Relaxed structures from a DFT study of the reaction O-H* + InEt3 → O-InEt2* + C2H6 (first ligand exchange) on hydroxylated β-Ga2O3(010), with 5.8 terminal OH and 5.8 bridging OH per nm²

They can include metastable forms and reference structures, such as a clean host or a free molecule. Learned potentials proposed many of the starting structures, and made any amorphous part.

A slab (C4Ga48H41InO88), relaxed in r2SCAN+rVV10 with the first 64 atoms held:
182
Lattice="11.595 0 0 -2.9132 11.8541 0 0 0 30" pbc="T T F"
H 0.086 2.013 6
H 5.876 2.017 6.003
H 3.481 5.823 6.08
H 9.279 5.826 6.08
H 0.776 6.104 6.14
H 6.575 6.106 6.142
H 3.143 9.469 6.338
H 8.938 9.467 6.337
O 2.661 6.245 6.365
O 8.458 6.245 6.366
O -0.102 5.953 6.536
O 5.697 5.956 6.537
O 2.764 10.25 6.752
O 8.56 10.249 6.75
O -0.211 1.915 6.909
O 5.583 1.913 6.912
H -0.789 7.461 7.335
H 5.008 7.463 7.335
H 4.661 0.448 7.402
H 10.461 0.448 7.402
H -1.98 11.414 7.382
H 3.818 11.414 7.382
H 4.384 3.201 7.571
H 10.173 3.206 7.567
Ga 0.117 4.928 8.009
Ga 5.914 4.929 8.009
Ga 2.827 6.977 7.999
Ga 8.624 6.977 8
O 1.466 0.061 8.066
O 7.263 0.061 8.067
O -1.32 7.886 8.054
O 4.477 7.888 8.054
O 1.3 11.826 8.139
O 7.098 11.827 8.137
O 1.547 3.789 8.156
O 7.344 3.789 8.156
O 4.306 3.982 8.152
O 10.102 3.982 8.155
O 1.374 8.075 8.207
O 7.172 8.075 8.207
Ga 1.709 9.922 8.244
Ga 7.506 9.922 8.243
Ga 1.116 1.959 8.26
Ga 6.912 1.959 8.261
Ga 2.921 4.041 9.534
Ga 8.717 4.042 9.535
Ga 4.236 1.048 9.645
Ga 10.034 1.049 9.644
O 2.686 2.036 9.598
O 8.483 2.036 9.598
O 0.06 5.902 9.586
O 5.857 5.903 9.587
O 2.857 5.961 9.554
O 8.654 5.961 9.555
Ga -0.029 7.827 9.558
Ga 5.768 7.827 9.558
O 0.17 9.835 9.603
O 5.967 9.835 9.604
Ga -1.381 10.825 9.586
Ga 4.416 10.825 9.586
O 2.834 9.941 9.747
O 8.632 9.941 9.747
O 0.026 1.931 9.768
O 5.823 1.93 9.769
O -1.287 7.867 11.05
O 4.512 7.89 11.043
O 1.534 3.857 11.13
O 7.345 3.85 11.128
O 4.143 3.979 11.052
O 9.949 3.986 11.062
Ga 5.763 4.827 11.062
Ga -0.039 4.86 11.092
Ga 2.907 7.016 11.059
Ga 8.699 6.985 11.094
O 1.33 8.009 11.141
O 7.133 8.005 11.136
O -1.405 11.823 11.149
O 4.27 0.05 11.188
O 10.076 0.041 11.182
Ga 1.32 1.877 11.212
Ga 7.131 1.872 11.215
Ga 1.546 9.991 11.213
Ga 7.353 9.984 11.207
O 4.4 11.812 11.155
O 8.57 2.054 12.64
Ga 8.794 4.046 12.585
Ga 2.953 4.063 12.554
O 0.02 5.886 12.623
O 5.839 5.896 12.558
O 2.803 5.975 12.576
O 8.626 5.964 12.625
Ga -0.121 7.813 12.577
Ga 5.698 7.808 12.566
O 0.103 9.805 12.634
O 5.901 9.789 12.649
Ga 4.347 1.077 12.721
Ga 10.143 1.057 12.723
O 0.15 1.948 12.734
O 5.968 1.918 12.733
O 2.765 2.075 12.654
O 2.715 9.94 12.743
O 8.515 9.926 12.731
Ga -1.472 10.801 12.69
Ga 4.331 10.798 12.701
O 4.245 4.036 14.008
O 4.417 7.817 14.025
O -1.384 7.885 14.043
O 7.362 3.889 14.122
O 10.016 3.958 14.108
Ga 5.835 4.907 14.082
Ga 2.812 6.979 14.106
O 10.091 0.017 14.238
Ga 1.407 1.912 14.214
Ga 7.223 1.859 14.23
O 1.596 3.927 14.179
Ga -0.017 4.867 14.165
Ga 8.644 6.94 14.212
O 7.065 7.927 14.172
O 1.277 7.986 14.171
Ga 7.251 9.938 14.218
Ga 1.462 9.993 14.228
O -1.423 11.842 14.217
O 4.291 0.065 14.254
O 4.373 11.804 14.252
Ga 3.168 3.994 15.517
Ga 8.688 4.058 15.536
Ga -0.264 7.889 15.529
O 5.844 1.98 15.638
O 8.622 2.129 15.557
O 2.763 2.158 15.627
O 5.927 5.934 15.629
Ga 5.528 7.835 15.555
O 5.849 9.687 15.591
O 0.061 9.763 15.555
O 0.081 2.002 15.687
O 2.763 5.915 15.685
O 8.924 5.92 15.68
O 0.153 5.97 15.669
O 8.563 9.872 15.705
Ga 10.054 1.044 15.784
Ga 4.224 1.064 15.817
O 2.752 9.925 15.77
Ga -1.409 10.825 15.76
Ga 4.421 10.812 15.817
H 1.102 5.922 15.929
H 5.912 2.708 16.277
H 3.357 6.47 16.335
H 5.498 5.423 16.358
H 8.027 10.232 16.444
H 0.622 1.811 16.47
H 2.21 10.368 16.468
O 4.447 4.07 16.885
O 4.268 7.518 16.92
H 7.369 7.974 16.979
H 3.755 8.302 17.144
O -0.956 7.828 17.245
O 4.417 0.03 17.288
O 10.282 0.043 17.278
H -0.115 4.068 17.334
O 7.966 4.165 17.267
O 4.596 11.58 17.436
O -1.359 11.674 17.358
H 6.677 0.112 17.736
H 8.048 3.334 17.744
H -1 8.699 17.652
H -2.255 11.746 17.724
H 0.635 11.744 17.697
H 6.498 11.744 17.685
H 4.128 4.156 17.786
In 9.043 6.215 17.87
C 7.395 7.609 18.017
H 10.317 3.095 18.227
H 6.475 7.055 18.205
C -0.506 3.863 18.333
H 8.424 9.385 18.767
H 0.304 3.404 18.915
H 6.67 9.48 18.878
C -1.04 5.13 18.994
C 7.522 8.797 18.963
H -0.232 5.851 19.144
H 10.146 4.901 19.981
H 7.575 8.473 20.005

A slab (C4Ga48H41InO88), relaxed in r2SCAN+rVV10 with the first 64 atoms held:
182
Lattice="11.595 0 0 -2.9132 11.8541 0 0 0 30" pbc="T T F"
H 0.086 2.013 6
H 5.876 2.017 6.003
H 3.481 5.823 6.08
H 9.279 5.826 6.08
H 0.776 6.104 6.14
H 6.575 6.106 6.142
H 3.143 9.469 6.338
H 8.938 9.467 6.337
O 2.661 6.245 6.365
O 8.458 6.245 6.366
O -0.102 5.953 6.536
O 5.697 5.956 6.537
O 2.764 10.25 6.752
O 8.56 10.249 6.75
O -0.211 1.915 6.909
O 5.583 1.913 6.912
H -0.789 7.461 7.335
H 5.008 7.463 7.335
H 4.661 0.448 7.402
H 10.461 0.448 7.402
H -1.98 11.414 7.382
H 3.818 11.414 7.382
H 4.384 3.201 7.571
H 10.173 3.206 7.567
Ga 0.117 4.928 8.009
Ga 5.914 4.929 8.009
Ga 2.827 6.977 7.999
Ga 8.624 6.977 8
O 1.466 0.061 8.066
O 7.263 0.061 8.067
O -1.32 7.886 8.054
O 4.477 7.888 8.054
O 1.3 11.826 8.139
O 7.098 11.827 8.137
O 1.547 3.789 8.156
O 7.344 3.789 8.156
O 4.306 3.982 8.152
O 10.102 3.982 8.155
O 1.374 8.075 8.207
O 7.172 8.075 8.207
Ga 1.709 9.922 8.244
Ga 7.506 9.922 8.243
Ga 1.116 1.959 8.26
Ga 6.912 1.959 8.261
Ga 2.921 4.041 9.534
Ga 8.717 4.042 9.535
Ga 4.236 1.048 9.645
Ga 10.034 1.049 9.644
O 2.686 2.036 9.598
O 8.483 2.036 9.598
O 0.06 5.902 9.586
O 5.857 5.903 9.587
O 2.857 5.961 9.554
O 8.654 5.961 9.555
Ga -0.029 7.827 9.558
Ga 5.768 7.827 9.558
O 0.17 9.835 9.603
O 5.967 9.835 9.604
Ga -1.381 10.825 9.586
Ga 4.416 10.825 9.586
O 2.834 9.941 9.747
O 8.632 9.941 9.747
O 0.026 1.931 9.768
O 5.823 1.93 9.769
O -1.284 7.882 11.043
O 1.546 3.855 11.135
O 7.331 3.858 11.13
O 4.151 3.996 11.058
O 9.943 3.973 11.052
Ga -0.039 4.829 11.063
Ga 5.761 4.869 11.107
Ga 2.904 6.989 11.081
Ga 8.697 7.018 11.058
O 4.508 7.873 11.057
O 1.336 8.004 11.138
O 7.124 8.011 11.137
O 4.277 0.04 11.183
O 10.067 0.05 11.187
Ga 1.332 1.873 11.217
Ga 7.117 1.878 11.215
Ga 1.555 9.985 11.208
Ga 7.341 9.99 11.209
O -1.398 11.815 11.154
O 4.39 11.821 11.151
O 2.77 2.059 12.641
Ga 2.992 4.048 12.576
Ga 8.755 4.057 12.558
O 0.06 5.889 12.568
O 5.834 5.898 12.635
O 2.842 5.975 12.619
O 8.619 5.966 12.566
Ga -0.099 7.802 12.558
Ga 5.666 7.814 12.591
O 0.1 9.788 12.647
O 5.895 9.801 12.633
Ga 4.342 1.065 12.717
Ga 10.14 1.084 12.717
O 0.164 1.932 12.734
O 5.948 1.941 12.736
O 8.559 2.076 12.655
O 2.719 9.913 12.734
O 8.508 9.945 12.737
Ga -1.471 10.802 12.699
Ga 4.323 10.806 12.696
O 4.259 3.98 14.041
O 10.049 4.038 14.015
O -1.382 7.82 14.012
Ga 0.062 4.873 14.079
Ga 8.626 6.945 14.107
O 4.452 7.889 14.122
O 7.105 7.968 14.127
O 4.282 0.016 14.228
O 10.069 0.062 14.241
Ga 1.403 1.874 14.245
Ga 7.192 1.915 14.225
O 1.599 3.873 14.18
O 7.4 3.934 14.177
Ga 5.823 4.928 14.222
Ga 2.883 6.995 14.162
O 1.27 7.931 14.184
Ga 1.447 9.944 14.213
Ga 7.243 10.001 14.214
O -1.437 11.814 14.248
O 4.362 11.839 14.225
Ga 3.156 3.964 15.532
Ga 8.94 4.011 15.522
Ga -0.3 7.866 15.53
O 5.837 9.734 15.54
O 2.801 2.098 15.576
O 8.557 2.167 15.622
O 0.135 5.926 15.65
Ga 5.789 7.804 15.552
O 0.046 9.705 15.585
O 0.02 1.956 15.656
O 5.861 1.992 15.702
O 2.746 5.886 15.669
O 5.591 5.933 15.704
O 8.578 5.911 15.663
O 2.745 9.869 15.706
O 8.54 9.914 15.728
Ga 4.251 1.007 15.787
Ga 9.991 1.039 15.812
Ga -1.402 10.815 15.806
Ga 4.382 10.792 15.759
H 1.804 5.939 15.942
H -0.03 2.739 16.232
H -0.406 5.421 16.326
H 9.097 6.423 16.351
H 6.416 1.744 16.464
H 2.211 10.213 16.453
H 7.997 10.296 16.455
O 10.305 4.089 16.837
O -1.378 7.511 16.996
O 3.87 4.024 17.238
O 4.44 0.044 17.307
O 10.165 0.003 17.283
O 6.39 7.712 17.325
H 2.951 7.879 17.307
O 4.408 11.749 17.302
H -1.81 8.282 17.376
O -1.228 11.535 17.444
H 7.37 3.923 17.485
H 0.886 0.141 17.724
H 3.9 3.162 17.665
H 9.994 4.197 17.742
H 0.638 11.732 17.674
H 3.541 11.715 17.731
H 6.375 11.749 17.687
H 6.288 8.544 17.797
In 5.36 5.685 17.9
C 3.266 8.017 18.344
H 4.039 8.792 18.342
C 7.026 4.386 18.423
H 8.614 5.883 18.554
H 2.409 8.433 18.888
H 6.64 3.556 19.023
H 2.947 5.981 19.004
C 3.758 6.712 18.959
C 8.163 5.091 19.157
H 8.96 4.402 19.471
H 4.088 6.878 19.989
H 7.808 5.568 20.074

A slab (C4Ga48H41InO88), relaxed in r2SCAN+rVV10 with the first 64 atoms held:
182
Lattice="11.595 0 0 -2.9132 11.8541 0 0 0 30" pbc="T T F"
H 0.086 2.013 6
H 5.876 2.017 6.003
H 3.481 5.823 6.08
H 9.279 5.826 6.08
H 0.776 6.104 6.14
H 6.575 6.106 6.142
H 3.143 9.469 6.338
H 8.938 9.467 6.337
O 2.661 6.245 6.365
O 8.458 6.245 6.366
O -0.102 5.953 6.536
O 5.697 5.956 6.537
O 2.764 10.25 6.752
O 8.56 10.249 6.75
O -0.211 1.915 6.909
O 5.583 1.913 6.912
H -0.789 7.461 7.335
H 5.008 7.463 7.335
H 4.661 0.448 7.402
H 10.461 0.448 7.402
H -1.98 11.414 7.382
H 3.818 11.414 7.382
H 4.384 3.201 7.571
H 10.173 3.206 7.567
Ga 0.117 4.928 8.009
Ga 5.914 4.929 8.009
Ga 2.827 6.977 7.999
Ga 8.624 6.977 8
O 1.466 0.061 8.066
O 7.263 0.061 8.067
O -1.32 7.886 8.054
O 4.477 7.888 8.054
O 1.3 11.826 8.139
O 7.098 11.827 8.137
O 1.547 3.789 8.156
O 7.344 3.789 8.156
O 4.306 3.982 8.152
O 10.102 3.982 8.155
O 1.374 8.075 8.207
O 7.172 8.075 8.207
Ga 1.709 9.922 8.244
Ga 7.506 9.922 8.243
Ga 1.116 1.959 8.26
Ga 6.912 1.959 8.261
Ga 2.921 4.041 9.534
Ga 8.717 4.042 9.535
Ga 4.236 1.048 9.645
Ga 10.034 1.049 9.644
O 2.686 2.036 9.598
O 8.483 2.036 9.598
O 0.06 5.902 9.586
O 5.857 5.903 9.587
O 2.857 5.961 9.554
O 8.654 5.961 9.555
Ga -0.029 7.827 9.558
Ga 5.768 7.827 9.558
O 0.17 9.835 9.603
O 5.967 9.835 9.604
Ga -1.381 10.825 9.586
Ga 4.416 10.825 9.586
O 2.834 9.941 9.747
O 8.632 9.941 9.747
O 0.026 1.931 9.768
O 5.823 1.93 9.769
O -1.283 7.882 11.043
O 1.544 3.858 11.135
O 7.333 3.858 11.132
O 4.151 3.999 11.059
O 9.944 3.975 11.051
Ga -0.04 4.837 11.073
Ga 5.763 4.87 11.11
Ga 2.904 6.991 11.081
Ga 8.698 7.018 11.058
O 4.51 7.872 11.057
O 1.336 8.004 11.138
O 7.123 8.009 11.136
O -1.4 11.819 11.147
O 4.39 11.822 11.15
O 4.276 0.04 11.183
O 10.068 0.047 11.183
Ga 1.332 1.879 11.212
Ga 7.116 1.88 11.216
Ga 1.557 9.985 11.208
Ga 7.338 9.985 11.205
O 2.77 2.06 12.633
Ga 2.991 4.058 12.577
Ga 8.761 4.057 12.563
O 0.06 5.89 12.585
O 5.835 5.893 12.641
O 2.842 5.983 12.621
O 8.621 5.966 12.566
Ga -0.098 7.8 12.561
Ga 5.662 7.809 12.595
O 0.104 9.788 12.644
O 5.893 9.802 12.631
Ga 4.346 1.067 12.715
Ga 10.138 1.078 12.711
O 0.159 1.934 12.735
O 5.954 1.939 12.741
O 8.561 2.071 12.652
O 2.72 9.917 12.735
O 8.506 9.94 12.73
Ga -1.471 10.792 12.68
Ga 4.321 10.81 12.696
O 4.254 3.977 14.045
O 10.058 4.02 14.009
O -1.389 7.841 14.004
Ga 0.057 4.88 14.111
Ga 8.626 6.95 14.104
O 4.447 7.897 14.123
O 7.1 7.97 14.124
O 4.293 0.019 14.228
O 10.087 0.058 14.238
Ga 1.414 1.879 14.213
Ga 7.216 1.918 14.228
O 1.596 3.874 14.169
O 7.405 3.924 14.184
Ga 5.825 4.917 14.232
Ga 2.876 7.003 14.166
O 1.263 7.945 14.191
Ga 1.443 9.947 14.215
Ga 7.235 9.993 14.202
O -1.418 11.81 14.216
O 4.376 11.843 14.226
Ga 3.133 3.971 15.529
Ga 8.959 4.025 15.54
Ga -0.325 7.863 15.54
O 5.841 9.736 15.54
O 2.806 2.092 15.559
O 8.615 2.167 15.619
O 8.559 5.915 15.645
Ga 5.785 7.799 15.555
O 0.038 9.713 15.608
O 5.889 1.99 15.708
O 0.113 5.941 15.675
O 2.723 5.89 15.663
O 5.57 5.932 15.702
O 2.743 9.887 15.705
O 8.54 9.905 15.737
Ga 4.271 1.024 15.776
Ga 10.041 1.039 15.807
O 0.109 1.939 15.758
Ga -1.41 10.819 15.772
Ga 4.387 10.796 15.758
H 1.781 5.948 15.945
H -0.463 5.407 16.343
H 9.068 6.417 16.351
H 7.977 10.308 16.439
H 0.676 1.531 16.451
H 6.435 1.752 16.479
H 2.209 10.212 16.459
O 10.204 4.301 16.907
O -1.459 7.561 16.97
H -0.859 3.52 17.092
O 3.826 4.024 17.239
H -2.016 8.314 17.194
O 4.414 0.062 17.305
O 6.395 7.711 17.322
H 2.996 7.914 17.251
O 4.43 11.758 17.298
O 7.263 11.842 17.281
O -1.412 11.852 17.274
H 7.38 3.985 17.447
H 3.85 3.165 17.67
H 6.376 11.744 17.668
H 0.62 11.787 17.69
H 6.285 8.539 17.798
H -2.224 11.707 17.781
H 3.581 11.708 17.761
In 5.343 5.68 17.91
C 3.277 8.048 18.298
H 4.059 8.814 18.325
C 6.99 4.363 18.403
H 8.517 5.889 18.71
H 2.406 8.474 18.812
H 6.592 3.482 18.918
C 3.733 6.737 18.927
H 2.906 6.023 18.955
C 8.09 5.027 19.226
H 8.917 4.344 19.437
H 4.042 6.9 19.964
H 7.7 5.38 20.184

A slab (C4Ga48H41InO88), relaxed in r2SCAN+rVV10 with the first 64 atoms held:
182
Lattice="11.595 0 0 -2.9132 11.8541 0 0 0 30" pbc="T T F"
H 0.086 2.013 6
H 5.876 2.017 6.003
H 3.481 5.823 6.08
H 9.279 5.826 6.08
H 0.776 6.104 6.14
H 6.575 6.106 6.142
H 3.143 9.469 6.338
H 8.938 9.467 6.337
O 2.661 6.245 6.366
O 8.458 6.245 6.366
O -0.102 5.953 6.536
O 5.697 5.956 6.538
O 8.56 10.249 6.75
O 2.764 10.25 6.752
O -0.211 1.915 6.909
O 5.583 1.913 6.912
H -0.789 7.461 7.334
H 5.008 7.463 7.335
H 4.661 0.448 7.402
H 10.461 0.448 7.402
H -1.98 11.414 7.382
H 3.818 11.414 7.382
H 4.384 3.201 7.571
H 10.173 3.206 7.567
Ga 0.117 4.928 8.009
Ga 5.914 4.929 8.009
Ga 2.827 6.977 7.999
Ga 8.624 6.977 8
O 1.466 0.061 8.066
O 7.262 0.062 8.067
O -1.32 7.886 8.054
O 4.476 7.888 8.054
O 1.3 11.826 8.138
O 7.098 11.827 8.137
O 1.547 3.789 8.156
O 7.344 3.789 8.156
O 4.306 3.982 8.152
O 10.102 3.982 8.155
O 1.374 8.075 8.206
O 7.172 8.075 8.206
Ga 1.709 9.922 8.244
Ga 7.506 9.922 8.244
Ga 1.116 1.959 8.26
Ga 6.912 1.959 8.261
Ga 2.921 4.041 9.534
Ga 8.717 4.042 9.535
Ga 4.236 1.048 9.644
Ga 10.034 1.049 9.644
O 2.686 2.036 9.598
O 8.483 2.036 9.598
O 0.06 5.902 9.586
O 5.857 5.903 9.587
O 2.857 5.961 9.554
O 8.654 5.961 9.554
Ga -0.03 7.827 9.558
Ga 5.768 7.827 9.558
O 0.17 9.834 9.603
O 5.967 9.835 9.604
Ga -1.381 10.825 9.586
Ga 4.416 10.825 9.586
O 2.834 9.941 9.747
O 8.632 9.941 9.747
O 0.026 1.931 9.768
O 5.823 1.93 9.769
O -1.285 7.881 11.043
O 1.545 3.855 11.135
O 7.332 3.858 11.132
O 4.151 3.993 11.056
O 9.941 3.976 11.057
Ga -0.04 4.831 11.065
Ga 5.761 4.866 11.105
Ga 2.903 6.993 11.077
Ga 8.697 7.016 11.059
O 4.508 7.875 11.053
O 1.334 8.005 11.137
O 7.125 8.01 11.135
O 4.277 0.041 11.184
O 10.068 0.051 11.186
Ga 1.331 1.873 11.217
Ga 7.117 1.879 11.215
Ga 1.553 9.986 11.208
Ga 7.342 9.99 11.207
O -1.398 11.815 11.154
O 4.391 11.821 11.15
O 2.769 2.058 12.642
Ga 2.99 4.048 12.573
Ga 8.754 4.059 12.569
O 0.057 5.888 12.574
O 5.831 5.898 12.63
O 2.84 5.974 12.611
O 8.618 5.969 12.571
Ga -0.101 7.804 12.56
Ga 5.669 7.814 12.585
O 0.1 9.79 12.646
O 5.896 9.801 12.628
Ga 4.342 1.064 12.72
Ga 10.14 1.085 12.716
O 0.163 1.934 12.733
O 5.948 1.941 12.736
O 8.558 2.076 12.655
O 2.719 9.914 12.734
O 8.51 9.938 12.734
Ga -1.472 10.801 12.699
Ga 4.324 10.805 12.694
O 4.255 3.979 14.04
O 10.037 4.04 14.034
O -1.381 7.828 14.016
Ga 0.051 4.872 14.086
Ga 2.877 7.002 14.146
Ga 8.627 6.952 14.111
O 4.444 7.899 14.105
O 7.098 7.965 14.134
O 4.287 0.014 14.233
O 10.071 0.056 14.234
Ga 1.401 1.873 14.245
Ga 7.196 1.914 14.222
O 1.592 3.873 14.182
O 7.397 3.936 14.179
Ga 5.82 4.929 14.218
O 1.266 7.936 14.178
Ga 1.449 9.944 14.216
Ga 7.243 9.997 14.209
O -1.436 11.813 14.247
O 4.356 11.837 14.224
Ga 3.14 3.973 15.522
Ga 5.755 7.809 15.543
Ga -0.295 7.869 15.533
O 5.837 9.739 15.528
O 2.803 2.102 15.576
O 8.562 2.156 15.616
Ga 8.924 4.011 15.555
O 2.755 5.899 15.648
O 0.05 9.709 15.588
O 0.026 1.947 15.658
O 5.864 1.99 15.701
O 0.142 5.932 15.651
O 5.584 5.935 15.698
O 8.6 5.926 15.667
O 2.75 9.844 15.724
O 8.542 9.908 15.724
Ga 4.251 1.013 15.789
Ga 9.995 1.03 15.806
Ga -1.403 10.813 15.806
Ga 4.379 10.791 15.756
H 1.819 5.962 15.94
H -0.056 2.751 16.206
H -0.388 5.435 16.338
H 9.115 6.434 16.359
H 6.418 1.742 16.463
H 2.212 10.206 16.459
H 7.999 10.277 16.457
O 10.335 4.07 16.833
H 7.128 3.989 16.918
O -1.351 7.515 17.013
O 3.805 4.052 17.249
O 4.445 0.049 17.31
O 10.162 0.009 17.287
O 4.411 11.727 17.309
O 6.201 7.735 17.355
H -1.745 8.289 17.426
O -1.227 11.531 17.445
H 0.89 0.145 17.72
H 3.774 3.202 17.699
H 0.644 11.732 17.675
H 3.538 11.719 17.729
H 6.369 11.745 17.68
H 10.05 4.059 17.751
H 3.001 7.896 17.835
H 6.076 8.559 17.834
In 5.384 5.628 17.902
C 7.112 4.295 17.975
H 7.992 4.913 18.174
H 2.102 6.426 18.195
C 2.744 7.192 18.634
H 7.895 2.382 18.713
H 6.144 2.483 18.705
C 7.054 3.067 18.874
C 3.982 6.567 19.273
H 2.141 7.738 19.367
H 4.559 7.325 19.811
H 7.055 3.347 19.93
H 3.685 5.818 20.012

A slab (C4Ga48H41InO88), relaxed in r2SCAN+rVV10 with the first 64 atoms held:
182
Lattice="11.595 0 0 -2.9132 11.8541 0 0 0 30" pbc="T T F"
H 0.086 2.013 6
H 5.876 2.017 6.003
H 3.481 5.823 6.08
H 9.279 5.826 6.08
H 0.776 6.104 6.14
H 6.575 6.106 6.142
H 3.143 9.469 6.338
H 8.938 9.467 6.337
O 2.661 6.245 6.366
O 8.458 6.245 6.366
O -0.102 5.953 6.536
O 5.697 5.956 6.538
O 8.56 10.249 6.75
O 2.764 10.25 6.752
O -0.211 1.915 6.909
O 5.583 1.913 6.912
H -0.789 7.461 7.334
H 5.008 7.463 7.335
H 4.661 0.448 7.402
H 10.461 0.448 7.402
H -1.98 11.414 7.382
H 3.818 11.414 7.382
H 4.384 3.201 7.571
H 10.173 3.206 7.567
Ga 0.117 4.928 8.009
Ga 5.914 4.929 8.009
Ga 2.827 6.977 7.999
Ga 8.624 6.977 8
O 1.466 0.061 8.066
O 7.262 0.062 8.067
O -1.32 7.886 8.054
O 4.476 7.888 8.054
O 1.3 11.826 8.138
O 7.098 11.827 8.137
O 1.547 3.789 8.156
O 7.344 3.789 8.156
O 4.306 3.982 8.152
O 10.102 3.982 8.155
O 1.374 8.075 8.206
O 7.172 8.075 8.206
Ga 1.709 9.922 8.244
Ga 7.506 9.922 8.244
Ga 1.116 1.959 8.26
Ga 6.912 1.959 8.261
Ga 2.921 4.041 9.534
Ga 8.717 4.042 9.535
Ga 4.236 1.048 9.644
Ga 10.034 1.049 9.644
O 2.686 2.036 9.598
O 8.483 2.036 9.598
O 0.06 5.902 9.586
O 5.857 5.903 9.587
O 2.857 5.961 9.554
O 8.654 5.961 9.554
Ga -0.03 7.827 9.558
Ga 5.768 7.827 9.558
O 0.17 9.834 9.603
O 5.967 9.835 9.604
Ga -1.381 10.825 9.586
Ga 4.416 10.825 9.586
O 2.834 9.941 9.747
O 8.632 9.941 9.747
O 0.026 1.931 9.768
O 5.823 1.93 9.769
O -1.291 7.886 11.038
O 4.506 7.874 11.044
O 1.545 3.852 11.138
O 7.336 3.854 11.135
O 4.156 3.989 11.053
O 9.943 3.977 11.056
Ga -0.039 4.835 11.07
Ga 5.767 4.862 11.104
Ga 2.897 6.999 11.069
Ga 8.697 7.009 11.065
O 1.33 8.011 11.136
O 7.126 8.009 11.134
O 4.273 0.047 11.185
O 10.072 0.05 11.186
Ga 1.329 1.876 11.219
Ga 7.122 1.877 11.215
Ga 1.547 9.99 11.205
Ga 7.342 9.991 11.21
O -1.401 11.819 11.153
O 4.393 11.819 11.151
Ga 3.004 4.046 12.57
Ga 8.765 4.054 12.574
O 0.043 5.898 12.573
O 5.832 5.895 12.627
O 2.817 5.964 12.595
O 8.618 5.969 12.58
Ga -0.124 7.817 12.561
Ga 5.677 7.809 12.567
O 0.091 9.807 12.639
O 5.893 9.798 12.634
Ga 4.346 1.064 12.723
Ga 10.147 1.07 12.725
O 0.17 1.926 12.743
O 5.959 1.928 12.743
O 2.774 2.066 12.657
O 8.565 2.062 12.656
O 2.707 9.934 12.732
O 8.506 9.938 12.737
Ga -1.481 10.81 12.702
Ga 4.322 10.803 12.695
O 4.274 4.004 14.048
O 10.059 4.009 14.024
O -1.411 7.866 14.014
O 4.39 7.898 14.031
Ga 0.049 4.893 14.096
Ga 2.812 7.009 14.105
Ga 8.608 6.963 14.12
O 1.235 7.955 14.14
O 7.063 7.96 14.141
O 4.283 0.03 14.246
O 10.07 0.03 14.24
Ga 7.215 1.903 14.223
O 1.607 3.904 14.193
O 7.42 3.924 14.174
Ga 5.854 4.936 14.223
Ga 1.435 9.958 14.209
Ga 7.246 9.962 14.224
O 4.371 11.817 14.241
Ga 1.405 1.88 14.256
O -1.432 11.817 14.255
Ga 3.119 4.003 15.504
Ga 5.564 7.804 15.505
Ga -0.301 7.858 15.527
O 2.805 2.132 15.597
O 8.573 2.142 15.62
Ga 8.955 4.003 15.552
O 2.817 5.937 15.629
O 0.096 5.967 15.609
O 0.057 9.703 15.593
O 5.855 9.686 15.583
O 0.036 1.941 15.664
O 5.877 1.998 15.697
O 8.658 5.923 15.663
O 5.773 5.951 15.72
O 2.749 9.838 15.706
O 8.545 9.905 15.743
Ga 4.254 1.037 15.798
Ga 10.008 1.018 15.803
Ga -1.395 10.805 15.806
Ga 4.392 10.765 15.767
H -0.087 2.761 16.187
H -0.356 5.474 16.335
H 9.181 6.433 16.347
H 3.259 6.392 16.366
H 2.213 10.194 16.444
H 6.426 1.781 16.47
H 8.004 10.311 16.461
O 10.37 4.022 16.826
H 7.172 4.001 16.855
O -1.351 7.544 17.028
O 3.878 4.095 17.21
O 4.691 7.628 17.175
O 4.462 0.071 17.316
O 4.421 11.647 17.349
O 7.267 11.847 17.283
H -1.727 8.332 17.432
O -1.208 11.537 17.441
H 0.912 0.159 17.712
H 10.092 3.954 17.743
H 4.558 8.393 17.742
H 0.661 11.745 17.679
H 3.527 11.715 17.717
H 6.393 11.706 17.679
H 3.686 3.324 17.752
C 7.23 4.31 17.908
In 5.413 5.536 17.976
H 8.101 4.951 18.051
H 8.067 2.415 18.635
H 6.319 2.505 18.728
C 7.233 3.099 18.831
H 2.67 7.224 18.85
H 2.282 5.517 18.964
C 2.781 6.34 19.482
C 4.248 6.023 19.766
H 7.293 3.401 19.88
H 4.737 6.86 20.272
H 4.333 5.166 20.44
H 2.219 6.532 20.402
